Relaxed structures from a DFT study of Mo on Ga's site in Ga2O3 (C2/m)

They can include metastable forms and reference structures, such as a clean host or a free molecule. Learned potentials proposed many of the starting structures, and made any amorphous part.

A periodic cell (Ga67MoO102, charge +1, net moment 2 μB), relaxed in DD-r2SCAN (26.5% exact exchange):
170
Lattice="-3.3153 -4.5262 -11.2031 -1.3831 -12.0698 5.6015 -10.7797 6.0349 -5.6015" pbc="T T T"
Ga -13.404 1.506 -15.152
O -12.945 -4.527 -13.394
O -12.955 -1.505 -13.392
O -12.939 1.516 -13.391
Ga -10.087 -3.021 -12.851
Ga -10.087 -0.008 -12.85
O -9.102 -4.53 -12.569
O -9.1 -1.513 -12.565
Ga -13.29 -6.034 -12.245
Ga -13.281 -3.018 -12.244
Ga -13.278 0.006 -12.242
O -11.415 -6.038 -11.562
O -5.336 -4.53 -11.56
O -11.417 -3.014 -11.563
O -11.414 0.003 -11.56
O -7.374 -6.037 -10.86
O -13.456 -4.526 -10.851
O -13.46 -7.546 -10.846
O -7.374 -3.023 -10.849
O -13.455 -1.505 -10.849
Ga -11.588 -10.565 -10.167
Ga -11.592 -7.538 -10.177
Ga -5.503 -6.037 -10.168
Ga -11.59 -4.513 -10.177
Ga -5.502 -3.027 -10.163
Ga -11.587 -1.504 -10.163
Ga -11.592 1.507 -10.155
O -9.699 -4.507 -9.853
O -9.692 -7.537 -9.813
O -3.61 -6.037 -9.834
O -9.694 -1.504 -9.84
O -9.695 1.502 -9.841
Ga -8.716 -9.058 -9.619
Ga -8.714 -6.01 -9.601
Ga -8.704 -3.006 -9.562
Ga -8.708 -0.003 -9.544
O -11.923 -12.068 -9.01
O -11.923 -9.048 -9.018
O -5.862 -7.547 -9.008
O -11.938 -6.026 -9.031
O -5.851 -4.533 -9.012
O -11.935 -3.012 -9.014
O -5.847 -1.519 -9.011
O -11.933 0.002 -9.009
O -11.917 3.021 -9.008
O -8.254 -12.088 -7.79
O -8.285 -9.07 -7.809
O -8.264 -5.972 -7.831
O -8.248 -2.99 -7.8
O -8.245 0.012 -7.788
Ga -5.388 -10.566 -7.251
Ga -11.53 -9.079 -7.255
Ga -5.335 -7.539 -7.27
Ga -11.532 -5.989 -7.273
Ga -5.399 -4.525 -7.251
Ga -11.481 -3 -7.252
Ga -5.391 -13.58 -7.25
Ga -5.399 -1.511 -7.248
Ga -11.474 0.008 -7.248
Ga -11.471 3.021 -7.244
O -4.406 -12.072 -6.965
O -10.489 -10.554 -6.968
O -4.4 -9.059 -6.959
O -10.543 -7.528 -6.98
O -4.398 -6.022 -6.959
O -10.497 -4.518 -6.973
O -4.415 -3.02 -6.961
O -10.488 -1.5 -6.965
O -10.485 1.514 -6.963
O -10.482 4.529 -6.969
Ga -8.601 -4.468 -6.651
Ga -8.588 -13.607 -6.641
Ga -8.605 -10.64 -6.604
Mo -8.611 -7.571 -6.633
Ga -2.524 -3.016 -6.635
Ga -8.595 -1.487 -6.638
Ga -8.592 1.514 -6.629
O -6.719 -13.581 -5.957
O -6.726 -10.556 -5.964
O -6.699 -7.555 -5.975
O -12.809 -6.034 -5.955
O -6.731 -4.542 -5.957
O -6.724 -1.51 -5.956
O -6.72 1.51 -5.952
O -12.811 -9.051 -5.948
O -8.76 -12.085 -5.234
O -8.761 -9.117 -5.22
O -8.77 -6.028 -5.249
O -2.677 -4.523 -5.243
O -8.764 -3.015 -5.247
O -2.681 -1.51 -5.242
O -8.761 0.004 -5.241
O -8.757 3.021 -5.241
Ga -6.877 -12.091 -4.554
Ga -12.973 -7.543 -4.556
Ga -6.89 -3.004 -4.563
Ga -6.89 0.005 -4.557
Ga -6.884 3.017 -4.558
Ga -6.858 -9.09 -4.526
Ga -6.859 -6.005 -4.531
O -11.057 -7.547 -4.264
O -4.992 -15.091 -4.235
O -4.986 -12.073 -4.237
O -4.978 -9.059 -4.236
O -4.982 -6.038 -4.239
O -11.071 -4.523 -4.245
O -4.998 -3.022 -4.236
O -11.077 -1.504 -4.236
O -4.996 -0.002 -4.238
O -11.074 1.512 -4.232
Ga -3.992 -7.548 -3.952
Ga -4 -4.524 -3.955
Ga -10.092 -3.011 -3.95
Ga -4.013 -1.511 -3.957
Ga -10.089 0.002 -3.951
Ga -10.083 3.018 -3.953
Ga -4.005 -13.584 -3.949
Ga -3.992 -10.57 -3.949
Ga -10.107 -9.066 -3.924
Ga -10.106 -6.028 -3.929
O -7.222 -10.581 -3.401
O -7.222 -7.543 -3.432
O -7.238 -4.517 -3.408
O -7.235 -1.507 -3.411
O -7.232 1.511 -3.407
O -3.547 -13.581 -2.187
O -3.544 -10.568 -2.186
O -9.624 -9.048 -2.18
O -3.55 -7.548 -2.19
O -9.624 -6.034 -2.184
O -3.548 -4.529 -2.194
O -9.632 -3.019 -2.19
O -3.546 -1.514 -2.2
O -3.544 1.497 -2.196
Ga -6.779 -7.543 -1.654
Ga -6.776 -1.509 -1.653
Ga -6.775 -10.567 -1.634
Ga -6.777 -4.522 -1.646
O -5.793 -12.076 -1.36
O -5.792 -9.052 -1.375
O -5.792 -6.034 -1.373
O -11.869 -4.527 -1.365
O -5.79 -3.017 -1.354
Ga -3.887 -3.018 -1.054
Ga -3.904 -12.073 -1.033
Ga -3.895 -9.056 -1.038
Ga -9.975 -7.541 -1.026
Ga -3.891 -6.04 -1.048
Ga -9.978 -4.522 -1.033
Ga -3.89 -0.008 -1.049
O -2.024 -9.051 -0.356
O -8.1 -7.541 -0.358
O -2.022 -6.032 -0.355
O -8.099 -4.524 -0.351
O -2.02 -3.018 -0.354
O -4.057 -4.525 0.344
O -4.064 -10.561 0.357
O -4.063 -7.541 0.356
O -10.143 -6.035 0.361
Ga -2.194 -10.555 1.042
Ga -2.192 -7.54 1.04
Ga -2.183 -4.528 1.034
O -6.373 -9.056 1.362
O -6.375 -6.041 1.368
Ga -5.391 -10.566 1.647
Ga -5.386 -7.552 1.647
O -2.517 -12.069 2.19
O -2.533 -9.049 2.192
O -2.544 -6.028 2.194
Ga -2.076 -12.069 3.956

A periodic cell (Ga67MoO102, charge +3), relaxed in r2SCAN:
170
Lattice="-3.3555 -4.5596 -11.2827 -1.3864 -12.1589 5.6413 -10.8701 6.0794 -5.6413" pbc="T T T"
Ga -13.514 1.525 -15.265
O -13.051 -4.565 -13.473
O -13.04 -1.505 -13.502
O -13.01 1.551 -13.493
Ga -10.161 -3.052 -12.986
Ga -10.177 -0.044 -12.957
O -9.179 -1.543 -12.663
O -9.199 -4.574 -12.636
Ga -13.408 -3.015 -12.365
Ga -13.433 -6.077 -12.328
Ga -13.375 0.015 -12.343
O -11.51 -3.02 -11.684
O -11.506 -6.09 -11.593
O -5.397 -4.558 -11.636
O -11.508 0.004 -11.642
O -13.558 -7.588 -10.903
O -7.452 -6.078 -10.924
O -13.547 -4.59 -10.893
O -7.463 -3.055 -10.924
O -13.556 -1.526 -10.934
Ga -11.659 -7.714 -10.398
Ga -11.659 -4.461 -10.39
Ga -11.687 -10.691 -10.264
Ga -5.553 -6.072 -10.226
Ga -5.574 -3.044 -10.228
Ga -11.685 -1.488 -10.249
Ga -11.688 1.499 -10.217
O -9.827 -7.596 -9.87
O -3.645 -6.069 -9.907
O -9.826 -4.568 -9.869
O -9.788 -1.521 -9.905
O -9.783 1.526 -9.912
Ga -8.792 -6.083 -9.67
Ga -8.798 -9.124 -9.626
Ga -8.796 -3.039 -9.626
Ga -8.789 0.001 -9.619
O -12.043 -12.178 -9.085
O -12.049 -9.124 -9.121
O -5.936 -7.572 -9.05
O -5.933 -4.563 -9.061
O -12.049 -3.049 -9.11
O -5.946 -1.529 -9.079
O -12.053 -0.003 -9.066
O -12.065 3 -9.032
O -12.054 -6.084 -8.946
O -8.326 -12.154 -7.846
O -8.356 -9.103 -7.844
O -8.574 -6.08 -7.829
O -8.362 -3.057 -7.84
O -8.331 -0.011 -7.844
Ga -5.452 -13.652 -7.257
Ga -5.452 -10.622 -7.289
Ga -11.703 -9.261 -7.35
Ga -5.377 -7.583 -7.307
Mo -11.44 -6.083 -7.306
Ga -5.383 -4.551 -7.314
Ga -11.713 -2.907 -7.338
Ga -5.495 -1.533 -7.311
Ga -11.586 0.035 -7.29
Ga -11.576 3.041 -7.256
O -4.459 -12.139 -6.988
O -10.597 -10.659 -7.025
O -4.434 -9.119 -7
O -10.641 -7.661 -7.033
O -4.4 -6.063 -7.017
O -10.643 -4.504 -7.025
O -4.438 -3.012 -7.013
O -10.611 -1.506 -7.011
O -10.579 1.529 -7
O -10.585 4.568 -7.048
Ga -8.664 -13.68 -6.692
Ga -8.676 -10.646 -6.687
Ga -8.538 -7.627 -6.654
Ga -2.546 -3.029 -6.681
Ga -8.695 -1.516 -6.681
Ga -8.676 1.518 -6.695
Ga -8.543 -4.535 -6.649
O -12.789 -6.081 -6.174
O -6.795 -13.676 -5.98
O -6.791 -10.618 -5.993
O -12.917 -9.098 -5.979
O -6.73 -7.567 -6.007
O -6.731 -4.585 -6.011
O -6.804 -1.547 -5.991
O -6.803 1.515 -6.002
O -8.847 -12.148 -5.288
O -8.836 -9.083 -5.3
O -8.859 -6.079 -5.309
O -2.69 -4.541 -5.286
O -8.841 -3.075 -5.288
O -2.662 -1.464 -5.274
O -8.851 -0.018 -5.281
O -8.841 3.044 -5.3
Ga -6.965 -12.163 -4.586
Ga -6.928 -9.134 -4.578
Ga -6.898 -6.088 -4.578
Ga -6.926 -3.03 -4.581
Ga -6.963 -0.01 -4.601
Ga -6.95 3.023 -4.609
Ga -13.1 -7.676 -4.48
O -5.041 -15.201 -4.265
O -5.048 -12.161 -4.251
O -5.022 -9.119 -4.257
O -11.178 -7.591 -4.339
O -5.001 -6.087 -4.257
O -11.178 -4.56 -4.323
O -5.016 -3.04 -4.268
O -11.176 -1.519 -4.253
O -5.045 -0.008 -4.274
O -11.174 1.528 -4.243
Ga -4.058 -13.683 -3.972
Ga -4.048 -10.644 -3.973
Ga -10.174 -9.115 -3.99
Ga -4.009 -7.608 -3.973
Ga -10.177 -6.079 -3.97
Ga -4.018 -4.561 -3.972
Ga -10.179 -3.035 -3.977
Ga -4.042 -1.514 -3.974
Ga -10.179 0.005 -3.969
Ga -10.166 3.046 -3.99
O -7.285 -4.567 -3.459
O -7.309 1.509 -3.453
O -7.325 -10.638 -3.443
O -7.292 -7.602 -3.448
O -7.31 -1.529 -3.429
O -3.568 -13.652 -2.193
O -3.573 -10.661 -2.189
O -9.71 -9.117 -2.222
O -3.526 -7.623 -2.197
O -9.713 -6.089 -2.217
O -3.569 -4.564 -2.195
O -9.717 -3.043 -2.198
O -3.561 -1.52 -2.204
O -3.56 1.513 -2.212
Ga -6.878 -10.628 -1.672
Ga -6.827 -7.609 -1.67
Ga -6.793 -4.581 -1.697
Ga -6.824 -1.531 -1.669
O -5.907 -12.161 -1.377
O -5.841 -9.136 -1.381
O -5.82 -6.1 -1.386
O -11.977 -4.547 -1.397
O -5.842 -3.048 -1.353
Ga -4.058 -12.157 -1.066
Ga -10.062 -7.614 -1.054
Ga -10.076 -4.581 -1.072
Ga -3.924 0.002 -1.05
Ga -3.949 -9.121 -1.036
Ga -3.918 -6.086 -1.044
Ga -3.921 -3.045 -1.048
O -8.167 -7.609 -0.372
O -8.159 -4.593 -0.413
O -2.058 -9.137 -0.328
O -2.045 -6.071 -0.34
O -2.045 -3.032 -0.33
O -10.22 -6.076 0.339
O -4.057 -10.69 0.367
O -4.095 -7.608 0.362
O -4.104 -4.547 0.368
Ga -2.218 -7.549 1.074
Ga -2.218 -4.536 1.072
Ga -2.236 -10.543 1.163
O -6.419 -9.13 1.361
O -6.433 -6.082 1.369
Ga -5.44 -10.649 1.662
Ga -5.437 -7.604 1.664
O -2.506 -12.15 2.171
O -2.577 -6.05 2.227
O -2.585 -9.06 2.253
Ga -2.097 -12.151 3.989

A periodic cell (Ga67MoO102, charge +2, net moment 1 μB), relaxed in r2SCAN:
170
Lattice="-3.3555 -4.5596 -11.2827 -1.3864 -12.1589 5.6413 -10.8701 6.0794 -5.6413" pbc="T T T"
Ga -13.526 1.518 -15.258
O -13.055 -4.559 -13.481
O -13.066 -1.516 -13.486
O -13.042 1.529 -13.487
Ga -10.177 -3.044 -12.941
Ga -10.179 -0.016 -12.948
O -9.18 -1.525 -12.656
O -9.187 -4.565 -12.646
Ga -13.416 -6.073 -12.324
Ga -13.39 -3.04 -12.327
Ga -13.386 0.007 -12.33
O -11.515 -6.08 -11.626
O -5.391 -4.567 -11.64
O -11.512 -3.04 -11.635
O -11.508 0.004 -11.64
O -7.437 -6.088 -10.952
O -13.583 -7.598 -10.915
O -13.571 -4.564 -10.918
O -7.445 -3.05 -10.928
O -13.568 -1.518 -10.927
Ga -11.701 -7.596 -10.252
Ga -5.549 -6.083 -10.256
Ga -11.688 -10.645 -10.243
Ga -11.688 -4.55 -10.238
Ga -5.565 -3.058 -10.23
Ga -11.682 -1.519 -10.23
Ga -11.688 1.516 -10.225
O -9.782 -7.599 -9.872
O -3.65 -6.083 -9.899
O -9.776 -4.548 -9.889
O -9.773 -1.518 -9.902
O -9.768 1.522 -9.923
Ga -8.795 -9.131 -9.721
Ga -8.796 -6.067 -9.722
Ga -8.772 -3.028 -9.619
Ga -8.788 0 -9.606
O -12.032 -12.155 -9.079
O -12.017 -9.109 -9.075
O -5.942 -7.602 -9.089
O -12.021 -6.088 -9.072
O -5.94 -4.584 -9.073
O -12.038 -3.041 -9.073
O -5.926 -1.542 -9.069
O -12.032 0 -9.074
O -12.023 3.041 -9.076
O -8.378 -9.107 -7.874
O -8.38 -6.089 -7.873
O -8.31 -12.174 -7.848
O -8.312 -3.023 -7.84
O -8.305 0.015 -7.841
Ga -5.346 -7.599 -7.368
Ga -5.447 -13.677 -7.302
Ga -5.444 -10.641 -7.309
Ga -11.632 -9.168 -7.308
Ga -11.634 -6.03 -7.305
Ga -5.449 -4.56 -7.307
Ga -11.576 -3.022 -7.301
Ga -5.456 -1.527 -7.297
Ga -11.564 0.008 -7.301
Ga -11.559 3.045 -7.302
O -4.458 -12.155 -7.009
O -10.569 -10.636 -7.027
O -4.443 -9.128 -7.001
O -10.559 -7.598 -6.984
O -4.44 -6.068 -7.005
O -10.576 -4.56 -7.021
O -4.462 -3.046 -7.01
O -10.573 -1.514 -7.01
O -10.568 1.526 -7.017
O -10.566 4.566 -7.025
Ga -8.66 -13.711 -6.693
Ga -8.682 -10.732 -6.651
Mo -8.662 -7.598 -6.72
Ga -2.553 -3.037 -6.687
Ga -8.669 -1.487 -6.682
Ga -8.664 1.53 -6.679
Ga -8.69 -4.466 -6.647
O -6.815 -7.596 -6.111
O -6.782 -13.679 -5.994
O -6.8 -10.603 -6.007
O -12.906 -9.108 -5.992
O -12.911 -6.089 -5.991
O -6.804 -4.595 -6.005
O -6.787 -1.524 -5.989
O -6.781 1.524 -5.989
O -8.833 -12.168 -5.272
O -8.849 -9.126 -5.304
O -8.854 -6.069 -5.303
O -2.698 -4.556 -5.288
O -8.842 -3.029 -5.266
O -2.71 -1.523 -5.284
O -8.836 0.008 -5.277
O -8.827 3.049 -5.286
Ga -6.946 -12.197 -4.576
Ga -13.088 -7.596 -4.579
Ga -6.95 -3.006 -4.579
Ga -6.952 0.014 -4.581
Ga -6.939 3.04 -4.591
Ga -6.921 -9.185 -4.54
Ga -6.923 -6.02 -4.543
O -5.046 -15.207 -4.259
O -5.045 -12.16 -4.265
O -5.033 -9.124 -4.283
O -11.152 -7.593 -4.302
O -5.034 -6.086 -4.287
O -11.163 -4.548 -4.277
O -5.047 -3.048 -4.268
O -11.174 -1.507 -4.257
O -5.043 -0.002 -4.267
O -11.166 1.527 -4.255
Ga -4.056 -13.685 -3.975
Ga -4.036 -10.649 -3.977
Ga -10.194 -9.118 -3.952
Ga -4.031 -7.605 -3.987
Ga -4.037 -4.56 -3.994
Ga -10.186 -3.023 -3.958
Ga -4.054 -1.522 -3.99
Ga -10.17 0.007 -3.97
Ga -10.157 3.041 -3.982
Ga -10.2 -6.066 -3.95
O -7.284 -7.601 -3.493
O -7.316 -10.667 -3.424
O -7.317 -4.536 -3.427
O -7.308 -1.507 -3.426
O -7.301 1.529 -3.427
O -3.573 -13.681 -2.204
O -3.567 -10.649 -2.206
O -9.68 -9.108 -2.205
O -3.574 -7.608 -2.216
O -9.684 -6.072 -2.202
O -3.571 -4.57 -2.225
O -9.702 -3.034 -2.193
O -3.565 -1.525 -2.224
O -3.561 1.508 -2.215
Ga -6.836 -7.601 -1.682
Ga -6.833 -4.551 -1.653
Ga -6.833 -1.517 -1.66
Ga -6.835 -10.648 -1.644
O -5.845 -12.168 -1.377
O -5.842 -9.12 -1.409
O -5.843 -6.079 -1.402
O -11.964 -4.555 -1.377
O -5.836 -3.037 -1.359
Ga -3.928 -9.125 -1.053
Ga -3.921 -6.091 -1.071
Ga -3.911 -3.045 -1.086
Ga -3.917 -0.007 -1.069
Ga -3.942 -12.164 -1.045
Ga -10.05 -7.593 -1.036
Ga -10.061 -4.553 -1.037
O -2.038 -9.122 -0.357
O -8.159 -7.592 -0.367
O -2.036 -6.078 -0.361
O -2.032 -3.042 -0.365
O -8.161 -4.554 -0.345
O -4.094 -7.598 0.345
O -4.085 -4.56 0.325
O -4.095 -10.643 0.351
O -10.218 -6.073 0.362
Ga -2.21 -7.592 1.047
Ga -2.193 -4.564 1.024
Ga -2.215 -10.626 1.056
O -6.416 -9.124 1.367
O -6.418 -6.091 1.379
Ga -5.43 -10.646 1.657
Ga -5.418 -7.613 1.656
O -2.544 -12.153 2.206
O -2.563 -9.11 2.208
O -2.584 -6.062 2.207
Ga -2.085 -12.155 3.983

A periodic cell (Ga67MoO102, charge +1, net moment 2 μB), relaxed in r2SCAN:
170
Lattice="-3.3555 -4.5596 -11.2827 -1.3864 -12.1589 5.6413 -10.8701 6.0794 -5.6413" pbc="T T T"
Ga -13.527 1.517 -15.257
O -13.054 -4.56 -13.488
O -13.063 -1.517 -13.487
O -13.047 1.527 -13.486
Ga -10.182 -3.044 -12.945
Ga -10.182 -0.009 -12.944
O -9.188 -4.564 -12.661
O -9.187 -1.525 -12.656
Ga -13.409 -6.079 -12.334
Ga -13.401 -3.04 -12.333
Ga -13.397 0.005 -12.33
O -11.518 -6.082 -11.642
O -5.391 -4.564 -11.64
O -11.52 -3.036 -11.643
O -11.516 0.003 -11.64
O -13.578 -7.602 -10.925
O -7.445 -6.082 -10.939
O -13.575 -4.559 -10.93
O -7.446 -3.046 -10.928
O -13.574 -1.516 -10.928
Ga -11.691 -10.643 -10.238
Ga -11.694 -7.594 -10.249
Ga -5.558 -6.081 -10.239
Ga -11.693 -4.546 -10.249
Ga -5.557 -3.048 -10.234
Ga -11.689 -1.515 -10.234
Ga -11.695 1.518 -10.225
O -9.78 -7.592 -9.88
O -3.651 -6.082 -9.902
O -9.787 -4.541 -9.92
O -9.781 -1.515 -9.907
O -9.782 1.513 -9.909
Ga -8.796 -9.124 -9.69
Ga -8.793 -6.055 -9.668
Ga -8.783 -3.029 -9.627
Ga -8.789 -0.003 -9.609
O -12.036 -12.157 -9.075
O -12.033 -9.113 -9.081
O -5.928 -7.603 -9.073
O -12.051 -6.071 -9.096
O -5.917 -4.566 -9.077
O -12.048 -3.034 -9.079
O -5.913 -1.53 -9.075
O -12.046 0.002 -9.073
O -12.03 3.043 -9.072
O -8.354 -9.138 -7.867
O -8.327 -6.018 -7.886
O -8.312 -3.014 -7.854
O -8.318 -12.177 -7.844
O -8.309 0.012 -7.843
Ga -5.442 -13.68 -7.303
Ga -5.438 -10.644 -7.305
Ga -11.629 -9.148 -7.306
Ga -5.389 -7.594 -7.323
Ga -11.631 -6.031 -7.327
Ga -5.45 -4.558 -7.305
Ga -11.579 -3.022 -7.307
Ga -5.45 -1.522 -7.302
Ga -11.572 0.008 -7.302
Ga -11.568 3.044 -7.297
O -4.449 -12.161 -7.016
O -10.579 -10.632 -7.021
O -4.445 -9.125 -7.01
O -10.632 -7.582 -7.029
O -4.442 -6.067 -7.01
O -10.588 -4.551 -7.025
O -4.459 -3.042 -7.012
O -10.578 -1.511 -7.016
O -10.575 1.525 -7.015
O -10.571 4.563 -7.021
Ga -8.664 -13.707 -6.688
Mo -8.688 -7.628 -6.685
Ga -8.677 -4.504 -6.698
Ga -2.553 -3.039 -6.684
Ga -8.67 -1.499 -6.686
Ga -8.667 1.525 -6.678
Ga -8.68 -10.719 -6.65
O -6.777 -13.682 -5.997
O -6.784 -10.636 -6.005
O -12.917 -9.118 -5.987
O -6.76 -7.612 -6.012
O -12.914 -6.079 -5.994
O -6.789 -4.575 -5.996
O -6.783 -1.521 -5.996
O -6.779 1.521 -5.992
O -8.835 -12.177 -5.273
O -8.835 -9.186 -5.261
O -8.846 -6.07 -5.291
O -2.705 -4.557 -5.283
O -8.839 -3.036 -5.286
O -2.709 -1.521 -5.281
O -8.836 0.004 -5.281
O -8.831 3.044 -5.281
Ga -6.935 -12.18 -4.585
Ga -6.917 -9.155 -4.56
Ga -13.079 -7.598 -4.586
Ga -6.919 -6.051 -4.563
Ga -6.948 -3.027 -4.594
Ga -6.948 0.005 -4.589
Ga -6.943 3.039 -4.589
O -5.036 -15.202 -4.263
O -5.03 -12.162 -4.265
O -5.022 -9.126 -4.264
O -11.148 -7.603 -4.293
O -5.026 -6.083 -4.266
O -11.162 -4.556 -4.273
O -5.042 -3.044 -4.264
O -11.168 -1.515 -4.263
O -5.04 -0.002 -4.266
O -11.164 1.523 -4.26
Ga -4.041 -13.685 -3.975
Ga -4.028 -10.648 -3.974
Ga -10.189 -9.132 -3.951
Ga -4.028 -7.604 -3.978
Ga -10.188 -6.073 -3.956
Ga -4.037 -4.557 -3.981
Ga -10.175 -3.034 -3.976
Ga -4.05 -1.522 -3.983
Ga -10.171 0.002 -3.976
Ga -10.165 3.04 -3.979
O -7.293 -7.598 -3.456
O -7.291 -10.658 -3.427
O -7.307 -4.551 -3.433
O -7.304 -1.518 -3.436
O -7.301 1.522 -3.432
O -3.568 -13.682 -2.201
O -3.565 -10.646 -2.201
O -9.691 -9.115 -2.196
O -3.57 -7.604 -2.205
O -9.692 -6.078 -2.199
O -3.569 -4.563 -2.21
O -9.7 -3.041 -2.205
O -3.567 -1.524 -2.215
O -3.565 1.508 -2.21
Ga -6.833 -7.599 -1.667
Ga -6.831 -4.556 -1.66
Ga -6.83 -1.521 -1.667
Ga -6.829 -10.644 -1.649
O -5.839 -12.165 -1.372
O -5.838 -9.118 -1.387
O -5.838 -6.078 -1.383
O -11.963 -4.56 -1.377
O -5.836 -3.04 -1.365
Ga -3.922 -6.085 -1.057
Ga -3.918 -3.04 -1.064
Ga -3.921 -0.008 -1.057
Ga -3.936 -12.163 -1.041
Ga -3.927 -9.122 -1.046
Ga -10.053 -7.596 -1.035
Ga -10.057 -4.556 -1.042
O -2.039 -9.117 -0.356
O -8.162 -7.596 -0.358
O -2.038 -6.076 -0.356
O -8.161 -4.558 -0.351
O -2.035 -3.04 -0.355
O -4.087 -4.558 0.342
O -4.096 -10.639 0.358
O -4.094 -7.596 0.356
O -10.22 -6.078 0.362
Ga -2.207 -7.596 1.049
Ga -2.197 -4.561 1.042
Ga -2.209 -10.632 1.051
O -6.42 -9.122 1.374
O -6.422 -6.086 1.381
Ga -5.431 -10.644 1.661
Ga -5.424 -7.608 1.662
O -2.543 -12.158 2.205
O -2.559 -9.116 2.207
O -2.57 -6.071 2.209
Ga -2.087 -12.158 3.982
